Relaxed crystal structures

Be35MnSe36 (Cm), relaxed in r2SCAN:
{"group": "Cm", "cell": {"a": 19.144, "b": 11.084, "c": 12.246, "beta": 90.17}, "sites": [["Be", "2a", 0, 0, 0], ["Be", "2a", 0.0005, 0, 0.499], ["Be", "2a", 0.1069, 0, 0.252], ["Be", "2a", 0.1066, 0, 0.7524], ["Be", "2a", 0.3317, 0, 0.1061], ["Be", "2a", 0.332, 0, 0.6057], ["Be", "2a", 0.4372, 0, 0.3565], ["Be", "2a", 0.4372, 0, 0.8564], ["Be", "2a", 0.6591, 0, 0.0064], ["Be", "2a", 0.664, 0, 0.5014], ["Be", "2a", 0.7686, 0, 0.249], ["Be", "4b", 0.0009, 0.3339, 0.4998], ["Be", "4b", 0.1048, 0.3313, 0.7523], ["Be", "4b", 0.1065, 0.3328, 0.2528], ["Be", "4b", 0.162, 0.1664, 0.002], ["Be", "4b", 0.1622, 0.1664, 0.502], ["Be", "4b", 0.2689, 0.1624, 0.7486], ["Be", "4b", 0.2689, 0.1667, 0.2496], ["Be", "4b", 0.3313, 0.3336, 0.105], ["Be", "4b", 0.3329, 0.3324, 0.6045], ["Be", "4b", 0.4373, 0.3334, 0.3557], ["Be", "4b", 0.4391, 0.3318, 0.8581], ["Be", "4b", 0.4997, 0.1669, 0.0005], ["Mn", "2a", 0.766, 0, 0.7508], ["Se", "2a", 0.1086, 0, 0.0663], ["Se", "2a", 0.1087, 0, 0.5665], ["Se", "2a", 0.3286, 0, 0.2909], ["Se", "2a", 0.3287, 0, 0.7909], ["Se", "2a", 0.4402, 0, 0.0411], ["Se", "2a", 0.4408, 0, 0.5415], ["Se", "2a", 0.6483, 0, 0.8239], ["Se", "2a", 0.66, 0, 0.3154], ["Se", "2a", 0.7714, 0, 0.0617], ["Se", "2a", 0.778, 0, 0.5456], ["Se", "2a", 0.9963, 0, 0.8137], ["Se", "2a", 0.9967, 0, 0.3131], ["Se", "4b", 0.1078, 0.3318, 0.0681], ["Se", "4b", 0.1096, 0.334, 0.5667], ["Se", "4b", 0.1604, 0.1665, 0.3166], ["Se", "4b", 0.1604, 0.1667, 0.8164], ["Se", "4b", 0.2724, 0.1663, 0.5629], ["Se", "4b", 0.2722, 0.1665, 0.0634], ["Se", "4b", 0.3287, 0.3334, 0.2895], ["Se", "4b", 0.3334, 0.3197, 0.79], ["Se", "4b", 0.4405, 0.3337, 0.0426], ["Se", "4b", 0.4415, 0.3328, 0.5405], ["Se", "4b", 0.4962, 0.1671, 0.8142], ["Se", "4b", 0.4965, 0.1665, 0.3139]]}

Be35MoSe36 (Cm), relaxed in r2SCAN:
{"group": "Cm", "cell": {"a": 18.484, "b": 11.009, "c": 12.759, "beta": 94.9}, "sites": [["Be", "2a", 0, 0, 0], ["Be", "2a", 0.0042, 0, 0.4993], ["Be", "2a", 0.1001, 0, 0.6942], ["Be", "2a", 0.1059, 0, 0.1982], ["Be", "2a", 0.3358, 0, 0.9085], ["Be", "2a", 0.4308, 0, 0.2391], ["Be", "2a", 0.4344, 0, 0.7447], ["Be", "2a", 0.6657, 0, 0.9521], ["Be", "2a", 0.6725, 0, 0.4514], ["Be", "2a", 0.7639, 0, 0.789], ["Be", "2a", 0.7709, 0, 0.2904], ["Be", "4b", 0.0087, 0.3334, 0.4905], ["Be", "4b", 0.1018, 0.3357, 0.6903], ["Be", "4b", 0.1054, 0.332, 0.1974], ["Be", "4b", 0.1648, 0.167, 0.9517], ["Be", "4b", 0.1735, 0.1645, 0.4553], ["Be", "4b", 0.2599, 0.172, 0.7891], ["Be", "4b", 0.2749, 0.1541, 0.2901], ["Be", "4b", 0.335, 0.3338, 0.9036], ["Be", "4b", 0.341, 0.3322, 0.408], ["Be", "4b", 0.4322, 0.335, 0.7415], ["Be", "4b", 0.4379, 0.3338, 0.2419], ["Be", "4b", 0.4998, 0.1676, 0.0018], ["Mo", "2a", 0.3825, 0, 0.5651], ["Se", "2a", 0.1222, 0, 0.0211], ["Se", "2a", 0.1263, 0, 0.5242], ["Se", "2a", 0.3025, 0, 0.7262], ["Se", "2a", 0.3141, 0, 0.207], ["Se", "2a", 0.4557, 0, 0.9205], ["Se", "2a", 0.4672, 0, 0.4135], ["Se", "2a", 0.6427, 0, 0.7739], ["Se", "2a", 0.6496, 0, 0.2746], ["Se", "2a", 0.788, 0, 0.9696], ["Se", "2a", 0.7943, 0, 0.4718], ["Se", "2a", 0.9777, 0, 0.6714], ["Se", "2a", 0.9831, 0, 0.1737], ["Se", "4b", 0.1222, 0.3335, 0.0214], ["Se", "4b", 0.1285, 0.3329, 0.5223], ["Se", "4b", 0.1393, 0.1692, 0.7745], ["Se", "4b", 0.1513, 0.1662, 0.277], ["Se", "4b", 0.2871, 0.1676, 0.9672], ["Se", "4b", 0.2955, 0.1635, 0.4691], ["Se", "4b", 0.3102, 0.334, 0.7219], ["Se", "4b", 0.3167, 0.3315, 0.2271], ["Se", "4b", 0.4557, 0.333, 0.919], ["Se", "4b", 0.462, 0.3338, 0.4194], ["Se", "4b", 0.4761, 0.1678, 0.6673], ["Se", "4b", 0.4828, 0.1666, 0.1748]]}

Be35PdSe36 (Cm), relaxed in r2SCAN:
{"group": "Cm", "cell": {"a": 19.074, "b": 11.053, "c": 12.34, "beta": 90.54}, "sites": [["Be", "2a", 0, 0, 0], ["Be", "2a", 0.0004, 0, 0.5003], ["Be", "2a", 0.1063, 0, 0.7481], ["Be", "2a", 0.1067, 0, 0.2487], ["Be", "2a", 0.331, 0, 0.894], ["Be", "2a", 0.3316, 0, 0.3942], ["Be", "2a", 0.4357, 0, 0.6457], ["Be", "2a", 0.4368, 0, 0.1439], ["Be", "2a", 0.6615, 0, 0.0012], ["Be", "2a", 0.7662, 0, 0.7575], ["Be", "2a", 0.7728, 0, 0.2423], ["Be", "4b", 0.1031, 0.3294, 0.7572], ["Be", "4b", 0.1072, 0.3323, 0.2472], ["Be", "4b", 0.1619, 0.1651, 0.0002], ["Be", "4b", 0.1627, 0.1665, 0.499], ["Be", "4b", 0.2674, 0.1668, 0.7518], ["Be", "4b", 0.2691, 0.1657, 0.25], ["Be", "4b", 0.3309, 0.3335, 0.8942], ["Be", "4b", 0.3355, 0.3303, 0.3842], ["Be", "4b", 0.4344, 0.334, 0.6445], ["Be", "4b", 0.4377, 0.3324, 0.1405], ["Be", "4b", 0.499, 0.167, 0.0032], ["Be", "4b", 0.4999, 0.1667, 0.5026], ["Pd", "2a", 0.67, 0, 0.5133], ["Se", "2a", 0.1082, 0, 0.9336], ["Se", "2a", 0.1089, 0, 0.4339], ["Se", "2a", 0.3271, 0, 0.7101], ["Se", "2a", 0.3289, 0, 0.21], ["Se", "2a", 0.44, 0, 0.4619], ["Se", "2a", 0.4398, 0, 0.9602], ["Se", "2a", 0.6535, 0, 0.7099], ["Se", "2a", 0.661, 0, 0.1853], ["Se", "2a", 0.773, 0, 0.9422], ["Se", "2a", 0.7823, 0, 0.4218], ["Se", "2a", 0.9963, 0, 0.1851], ["Se", "2a", 0.9955, 0, 0.685], ["Se", "4b", 0.1057, 0.3256, 0.4307], ["Se", "4b", 0.1073, 0.3311, 0.9399], ["Se", "4b", 0.1589, 0.1675, 0.6847], ["Se", "4b", 0.1604, 0.1654, 0.1841], ["Se", "4b", 0.2717, 0.1666, 0.9365], ["Se", "4b", 0.2731, 0.1682, 0.4349], ["Se", "4b", 0.3257, 0.3348, 0.7098], ["Se", "4b", 0.3292, 0.3294, 0.2014], ["Se", "4b", 0.4406, 0.3329, 0.4601], ["Se", "4b", 0.4406, 0.3333, 0.9568], ["Se", "4b", 0.4947, 0.168, 0.6872], ["Se", "4b", 0.4961, 0.1664, 0.1875]]}

Be35NiSe36 (P1), relaxed in r2SCAN:
{"group": "P1", "cell": {"a": 11.045, "b": 11.036, "c": 12.329, "alpha": 90.64, "beta": 90.21, "gamma": 60.05}, "sites": [["Ni", "1a", 0.1068, 0.7978, -0.058], ["Be", "1a", 0, -0.0053, 0.195], ["Be", "1a", 0.1122, -0.2139, 0.4411], ["Be", "1a", -0.0039, 0.0027, 0.6898], ["Be", "1a", 0.0054, 0.3331, 0.0911], ["Be", "1a", 0.1035, 0.1221, 0.3377], ["Be", "1a", 0.0051, 0.337, 0.5898], ["Be", "1a", 0.1008, 0.1294, 0.8335], ["Be", "1a", -0.0059, 0.6624, 0.0966], ["Be", "1a", 0.1073, 0.4519, 0.345], ["Be", "1a", -0.0054, 0.6673, 0.5953], ["Be", "1a", 0.1074, 0.4518, 0.8449], ["Be", "1a", 0.4394, -0.2171, -0.0598], ["Be", "1a", 0.3337, -0.0061, 0.1944], ["Be", "1a", 0.4404, -0.217, 0.4409], ["Be", "1a", 0.3333, -0.0044, 0.6939], ["Be", "1a", 0.324, 0.3343, 0.0918], ["Be", "1a", 0.4391, 0.1216, 0.3376], ["Be", "1a", 0.3234, 0.336, 0.5913], ["Be", "1a", 0.4383, 0.1215, 0.838], ["Be", "1a", 0.4358, 0.4566, -0.0583], ["Be", "1a", 0.3325, 0.6672, 0.1918], ["Be", "1a", 0.4354, 0.4577, 0.441], ["Be", "1a", 0.3309, 0.6707, 0.6888], ["Be", "1a", 0.7793, -0.2169, -0.1583], ["Be", "1a", 0.6625, 0.0043, 0.1992], ["Be", "1a", 0.7799, -0.2184, 0.3421], ["Be", "1a", 0.6614, 0.006, 0.698], ["Be", "1a", 0.6669, 0.3294, 0.0851], ["Be", "1a", 0.7692, 0.1218, 0.3347], ["Be", "1a", 0.6648, 0.3331, 0.583], ["Be", "1a", 0.7619, 0.1303, 0.8288], ["Be", "1a", 0.7713, 0.4589, -0.0598], ["Be", "1a", 0.6571, 0.6657, 0.1921], ["Be", "1a", 0.7722, 0.4573, 0.4403], ["Be", "1a", 0.6578, 0.667, 0.6918], ["Se", "1a", 0.107, 0.1148, 0.1533], ["Se", "1a", 0.3297, 0.6733, 0.3757], ["Se", "1a", 0.1077, 0.1186, 0.6501], ["Se", "1a", 0.3361, 0.6674, 0.8728], ["Se", "1a", 0.1083, 0.446, 0.1608], ["Se", "1a", 0.3311, 0.0016, 0.3788], ["Se", "1a", 0.1077, 0.4502, 0.6601], ["Se", "1a", 0.3286, 0.0026, 0.8781], ["Se", "1a", 0.1127, 0.7751, 0.1347], ["Se", "1a", 0.3254, 0.3369, 0.4081], ["Se", "1a", 0.1114, 0.7842, 0.625], ["Se", "1a", 0.3251, 0.3367, 0.9086], ["Se", "1a", 0.439, 0.1155, 0.1538], ["Se", "1a", 0.658, 0.6717, 0.375], ["Se", "1a", 0.4379, 0.1176, 0.6539], ["Se", "1a", 0.6573, 0.6734, 0.8748], ["Se", "1a", 0.4401, 0.4487, 0.1272], ["Se", "1a", 0.662, 0.0075, 0.3892], ["Se", "1a", 0.4387, 0.4513, 0.6259], ["Se", "1a", 0.6619, 0.0097, 0.8877], ["Se", "1a", 0.4404, 0.7778, 0.1249], ["Se", "1a", 0.6624, 0.3389, 0.3992], ["Se", "1a", 0.4414, 0.7795, 0.6249], ["Se", "1a", 0.6609, 0.3404, 0.901], ["Se", "1a", 0.7751, 0.1129, 0.1506], ["Se", "1a", 0.9944, 0.6697, 0.4115], ["Se", "1a", 0.771, 0.1166, 0.646], ["Se", "1a", 0.9912, 0.6657, 0.9138], ["Se", "1a", 0.7745, 0.4493, 0.125], ["Se", "1a", 0.9957, 0.0042, 0.3792], ["Se", "1a", 0.7745, 0.4504, 0.6254], ["Se", "1a", 0.9839, 0.0232, 0.8733], ["Se", "1a", 0.7761, 0.7774, 0.1585], ["Se", "1a", 1.0019, 0.338, 0.4069], ["Se", "1a", 0.7768, 0.7791, 0.658], ["Se", "1a", 1.0014, 0.3399, 0.9075]]}

Be35WSe36 (P3m1), relaxed in r2SCAN:
{"group": "P3m1", "cell": {"a": 10.967, "c": 12.045}, "sites": [["Be", "1a", 0, 0, 0], ["Be", "1a", 0, 0, 0.4994], ["Be", "1b", "1/3", "2/3", 0.0002], ["Be", "1b", "1/3", "2/3", 0.5005], ["Be", "1c", "2/3", "1/3", 0.9974], ["Be", "3d", 0.1112, 0.8888, 0.25], ["Be", "3d", 0.1113, 0.8887, 0.7504], ["Be", "3d", 0.4443, 0.5557, 0.2502], ["Be", "3d", 0.4443, 0.5557, 0.7497], ["Be", "3d", 0.7783, 0.2217, 0.2462], ["Be", "3d", 0.7805, 0.2195, 0.7535], ["Be", "6e", 0.0012, 0.3338, 0.0002], ["Be", "6e", 0.0045, 0.3333, 0.4987], ["W", "1c", "2/3", "1/3", 0.5063], ["Se", "1a", 0, 0, 0.3131], ["Se", "1a", 0, 0, 0.8129], ["Se", "1b", "1/3", "2/3", 0.3135], ["Se", "1b", "1/3", "2/3", 0.8129], ["Se", "1c", "2/3", "1/3", 0.3006], ["Se", "1c", "2/3", "1/3", 0.8086], ["Se", "3d", 0.111, 0.889, 0.0634], ["Se", "3d", 0.111, 0.889, 0.5632], ["Se", "3d", 0.4443, 0.5557, 0.0635], ["Se", "3d", 0.4448, 0.5552, 0.5628], ["Se", "3d", 0.7782, 0.2218, 0.0601], ["Se", "3d", 0.7882, 0.2118, 0.5686], ["Se", "6e", 0.0019, 0.3343, 0.8142], ["Se", "6e", 0.3334, 0.0003, 0.3125]]}

Be35CoSe36 (P1), relaxed in r2SCAN:
{"group": "P1", "cell": {"a": 11.051, "b": 11.031, "c": 12.431, "alpha": 90.27, "beta": 90.04, "gamma": 59.93}, "sites": [["Co", "1a", 0.2273, 0.8825, 0.1575], ["Be", "1a", 0, 0.0044, 0.2934], ["Be", "1a", -0.1026, 0.2135, 0.5443], ["Be", "1a", 0.0006, 0.0043, 0.7942], ["Be", "1a", -0.1053, 0.2159, 0.0411], ["Be", "1a", 0.0048, 0.3319, 0.4059], ["Be", "1a", -0.1104, 0.5604, 0.5554], ["Be", "1a", 0.0042, 0.3328, 0.9049], ["Be", "1a", -0.1103, 0.5601, 0.0559], ["Be", "1a", 0.0087, 0.6576, 0.3057], ["Be", "1a", -0.1094, 0.887, 0.6588], ["Be", "1a", 0.0082, 0.6582, 0.8057], ["Be", "1a", 0.2334, 0.2194, 0.0493], ["Be", "1a", 0.3342, 0.0033, 0.2969], ["Be", "1a", 0.2332, 0.2172, 0.5514], ["Be", "1a", 0.3335, 0.0034, 0.7973], ["Be", "1a", 0.2258, 0.5509, 0.0568], ["Be", "1a", 0.3257, 0.3389, 0.3035], ["Be", "1a", 0.2254, 0.5547, 0.5581], ["Be", "1a", 0.3257, 0.3396, 0.8025], ["Be", "1a", 0.5579, 0.5598, 0.0551], ["Be", "1a", 0.3397, 0.6566, 0.308], ["Be", "1a", 0.2254, 0.8869, 0.6596], ["Be", "1a", 0.3387, 0.6584, 0.807], ["Be", "1a", 0.8877, -0.1129, 0.1589], ["Be", "1a", 0.6711, -0.0038, 0.2915], ["Be", "1a", 0.5612, -0.1137, 0.6607], ["Be", "1a", 0.6709, -0.0035, 0.7913], ["Be", "1a", 0.665, 0.3295, -0.0982], ["Be", "1a", 0.5624, 0.2232, 0.1523], ["Be", "1a", 0.6653, 0.3291, 0.4031], ["Be", "1a", 0.5623, 0.2233, 0.6528], ["Be", "1a", 0.5638, 0.8863, 0.1611], ["Be", "1a", 0.6747, 0.6555, 0.3058], ["Be", "1a", 0.5545, 0.5633, 0.5569], ["Be", "1a", 0.6745, 0.6562, 0.8055], ["Se", "1a", 0.0053, 0.3289, 0.0938], ["Se", "1a", 0.224, 0.8884, 0.3538], ["Se", "1a", 0.0052, 0.3295, 0.5951], ["Se", "1a", 0.2237, 0.8889, 0.848], ["Se", "1a", 0.3304, 0.334, 0.1207], ["Se", "1a", 0.2323, 0.2175, 0.3701], ["Se", "1a", 0.0076, 0.6572, 0.6241], ["Se", "1a", 0.2314, 0.2188, 0.8683], ["Se", "1a", 0.008, 0.657, 0.1241], ["Se", "1a", 0.2249, 0.5544, 0.3745], ["Se", "1a", 0.0035, 0.9974, 0.6115], ["Se", "1a", 0.2248, 0.5548, 0.8735], ["Se", "1a", 0.3433, 0.0048, 0.1139], ["Se", "1a", 0.56, 0.8864, 0.3473], ["Se", "1a", 0.3307, 0.3348, 0.6202], ["Se", "1a", 0.5592, 0.8873, 0.847], ["Se", "1a", 0.3489, 0.64, 0.1259], ["Se", "1a", 0.5581, 0.2232, 0.3343], ["Se", "1a", 0.3402, 0.6568, 0.6253], ["Se", "1a", 0.5576, 0.2232, 0.8348], ["Se", "1a", 0.675, 0.6566, 0.1251], ["Se", "1a", 0.5548, 0.5617, 0.3755], ["Se", "1a", 0.3372, 0.9986, 0.6148], ["Se", "1a", 0.5544, 0.5621, 0.874], ["Se", "1a", 0.9903, 0.0042, 0.1101], ["Se", "1a", 0.8921, 0.8883, 0.3459], ["Se", "1a", 0.6695, 0.33, 0.5857], ["Se", "1a", 0.8919, 0.8891, 0.8458], ["Se", "1a", 0.67, 0.3293, 0.0843], ["Se", "1a", 0.8922, 0.2204, 0.3614], ["Se", "1a", 0.6752, 0.6569, 0.625], ["Se", "1a", 0.8914, 0.2221, 0.8584], ["Se", "1a", 0.6701, 0.9969, 0.1033], ["Se", "1a", 0.8896, 0.5614, 0.3743], ["Se", "1a", 0.6703, 0.9969, 0.6037], ["Se", "1a", 0.8889, 0.5625, 0.8745]]}

CuBe35Se36 (Cm), relaxed in r2SCAN:
{"group": "Cm", "cell": {"a": 18.85, "b": 11.035, "c": 12.643, "beta": 91.72}, "sites": [["Cu", "2a", 0, 0, 0], ["Be", "2a", 0.0014, 0, 0.5038], ["Be", "2a", 0.1109, 0, 0.3542], ["Be", "2a", 0.118, 0, 0.8476], ["Be", "2a", 0.336, 0, 0.5814], ["Be", "2a", 0.3367, 0, 0.081], ["Be", "2a", 0.4488, 0, 0.2541], ["Be", "2a", 0.4508, 0, 0.7541], ["Be", "2a", 0.6723, 0, 0.4798], ["Be", "2a", 0.6743, 0, 0.9796], ["Be", "2a", 0.7814, 0, 0.3306], ["Be", "2a", 0.7851, 0, 0.8305], ["Be", "4b", 0.0022, 0.3343, 0.5057], ["Be", "4b", 0.0025, 0.3346, 0.0068], ["Be", "4b", 0.1115, 0.3332, 0.3551], ["Be", "4b", 0.114, 0.334, 0.8541], ["Be", "4b", 0.1721, 0.1663, 0.4795], ["Be", "4b", 0.1744, 0.1682, 0.9749], ["Be", "4b", 0.2819, 0.1662, 0.3295], ["Be", "4b", 0.2854, 0.1676, 0.8288], ["Be", "4b", 0.3356, 0.3319, 0.0837], ["Be", "4b", 0.3357, 0.3331, 0.5813], ["Be", "4b", 0.4473, 0.3311, 0.2555], ["Be", "4b", 0.4517, 0.3322, 0.7515], ["Se", "2a", 0.002, 0, 0.8125], ["Se", "2a", 0.1198, 0, 0.538], ["Se", "2a", 0.1256, 0, 0.033], ["Se", "2a", 0.3288, 0, 0.2599], ["Se", "2a", 0.331, 0, 0.7606], ["Se", "2a", 0.4559, 0, 0.5754], ["Se", "2a", 0.4566, 0, 0.0752], ["Se", "2a", 0.6633, 0, 0.2964], ["Se", "2a", 0.6667, 0, 0.7957], ["Se", "2a", 0.7898, 0, 0.5092], ["Se", "2a", 0.7917, 0, 0.0092], ["Se", "2a", 0.9935, 0, 0.3258], ["Se", "4b", 0.1206, 0.3333, 0.5386], ["Se", "4b", 0.1219, 0.3328, 0.0371], ["Se", "4b", 0.1634, 0.1664, 0.2959], ["Se", "4b", 0.1677, 0.1693, 0.7924], ["Se", "4b", 0.2897, 0.1663, 0.5085], ["Se", "4b", 0.2913, 0.1663, 0.0075], ["Se", "4b", 0.3275, 0.3335, 0.2621], ["Se", "4b", 0.3321, 0.3342, 0.7608], ["Se", "4b", 0.4542, 0.3243, 0.0792], ["Se", "4b", 0.4555, 0.3325, 0.5725], ["Se", "4b", 0.4941, 0.1658, 0.3282], ["Se", "4b", 0.4965, 0.1667, 0.827]]}

Be35FeSe36 (P1), relaxed in r2SCAN:
{"group": "P1", "cell": {"a": 11.029, "b": 11.073, "c": 12.557, "alpha": 90.07, "beta": 89.91, "gamma": 59.89}, "sites": [["Fe", "1a", 0.1063, 0.7647, -0.1687], ["Be", "1a", -0.0098, 0.0021, 0.2007], ["Be", "1a", -0.2145, 0.1037, 0.4492], ["Be", "1a", -0.0084, 0.0057, 0.6989], ["Be", "1a", -0.2201, 0.4424, -0.0474], ["Be", "1a", 0.0084, 0.3259, 0.0981], ["Be", "1a", 0.0094, 0.3288, 0.5978], ["Be", "1a", 0.1095, 0.1175, 0.8447], ["Be", "1a", 0.0054, 0.6579, 0.1011], ["Be", "1a", 0.1079, 0.7706, 0.3417], ["Be", "1a", 0.01, 0.6613, 0.5933], ["Be", "1a", 0.1026, 0.4434, 0.8478], ["Be", "1a", 0.3447, -0.0082, 0.1904], ["Be", "1a", 0.11, 0.1147, 0.3448], ["Be", "1a", 0.4388, 0.1116, 0.4397], ["Be", "1a", 0.3466, -0.0079, 0.6907], ["Be", "1a", 0.4389, 0.1113, -0.0608], ["Be", "1a", 0.3371, 0.3229, 0.193], ["Be", "1a", 0.1028, 0.4448, 0.3472], ["Be", "1a", 0.3377, 0.3238, 0.692], ["Be", "1a", 0.4407, 0.779, -0.0583], ["Be", "1a", 0.3379, 0.6677, 0.1939], ["Be", "1a", 0.4387, 0.7794, 0.4411], ["Be", "1a", 0.3403, 0.6684, 0.6922], ["Be", "1a", 0.7844, 0.1046, -0.0506], ["Be", "1a", 0.6667, -0.0037, 0.086], ["Be", "1a", 0.7787, -0.2243, 0.4522], ["Be", "1a", 0.6684, -0.0032, 0.5845], ["Be", "1a", 0.6605, 0.3359, 0.0873], ["Be", "1a", 0.4562, 0.4366, 0.3356], ["Be", "1a", 0.6617, 0.3371, 0.5862], ["Be", "1a", 0.4606, 0.4332, 0.8337], ["Be", "1a", 0.7751, 0.7749, -0.0429], ["Be", "1a", 0.6678, 0.6632, 0.0859], ["Be", "1a", 0.7802, 0.443, 0.4521], ["Be", "1a", 0.671, 0.6638, 0.5846], ["Se", "1a", 0.1099, 0.1113, 0.1636], ["Se", "1a", 0, 0.997, 0.3822], ["Se", "1a", 0.1119, 0.1144, 0.6636], ["Se", "1a", -0.0036, 1.006, 0.8816], ["Se", "1a", 0.1032, 0.4442, 0.1679], ["Se", "1a", 0.0106, 0.3259, 0.4181], ["Se", "1a", 0.1038, 0.449, 0.6665], ["Se", "1a", 0.0104, 0.3257, 0.9183], ["Se", "1a", 0.1075, 0.7741, 0.1607], ["Se", "1a", 0.0076, 0.6587, 0.414], ["Se", "1a", 0.1136, 0.7831, 0.6383], ["Se", "1a", 0.0025, 0.6507, 0.9236], ["Se", "1a", 0.4361, 0.1123, 0.1195], ["Se", "1a", 0.3438, 0.9924, 0.3711], ["Se", "1a", 0.4381, 0.1122, 0.6197], ["Se", "1a", 0.3439, 0.992, 0.8711], ["Se", "1a", 0.4455, 0.4416, 0.1535], ["Se", "1a", 0.3377, 0.3265, 0.3742], ["Se", "1a", 0.4466, 0.4418, 0.6521], ["Se", "1a", 0.3381, 0.3262, 0.8731], ["Se", "1a", 0.4379, 0.7789, 0.1209], ["Se", "1a", 0.3385, 0.6645, 0.375], ["Se", "1a", 0.4416, 0.7794, 0.6205], ["Se", "1a", 0.3506, 0.658, 0.8734], ["Se", "1a", 0.7775, 0.1095, 0.1307], ["Se", "1a", 0.6693, 0.9967, 0.3988], ["Se", "1a", 0.778, 0.1111, 0.6302], ["Se", "1a", 0.67, 0.9948, 0.9001], ["Se", "1a", 0.7775, 0.4418, 0.1384], ["Se", "1a", 0.6697, 0.33, 0.4052], ["Se", "1a", 0.7786, 0.4431, 0.6382], ["Se", "1a", 0.6696, 0.3291, 0.9065], ["Se", "1a", 0.7746, 0.7768, 0.1422], ["Se", "1a", 0.6696, 0.6634, 0.399], ["Se", "1a", 0.7804, 0.7765, 0.6381], ["Se", "1a", 0.6695, 0.6631, 0.8999]]}

BeSe (P63/mmc), relaxed in HSEsol:
{"group": "P6_3/mmc", "cell": {"a": 3.477, "c": 5.486}, "sites": [["Be", "2a", 0, 0, 0], ["Se", "2c", "1/3", "2/3", 0.25]]}
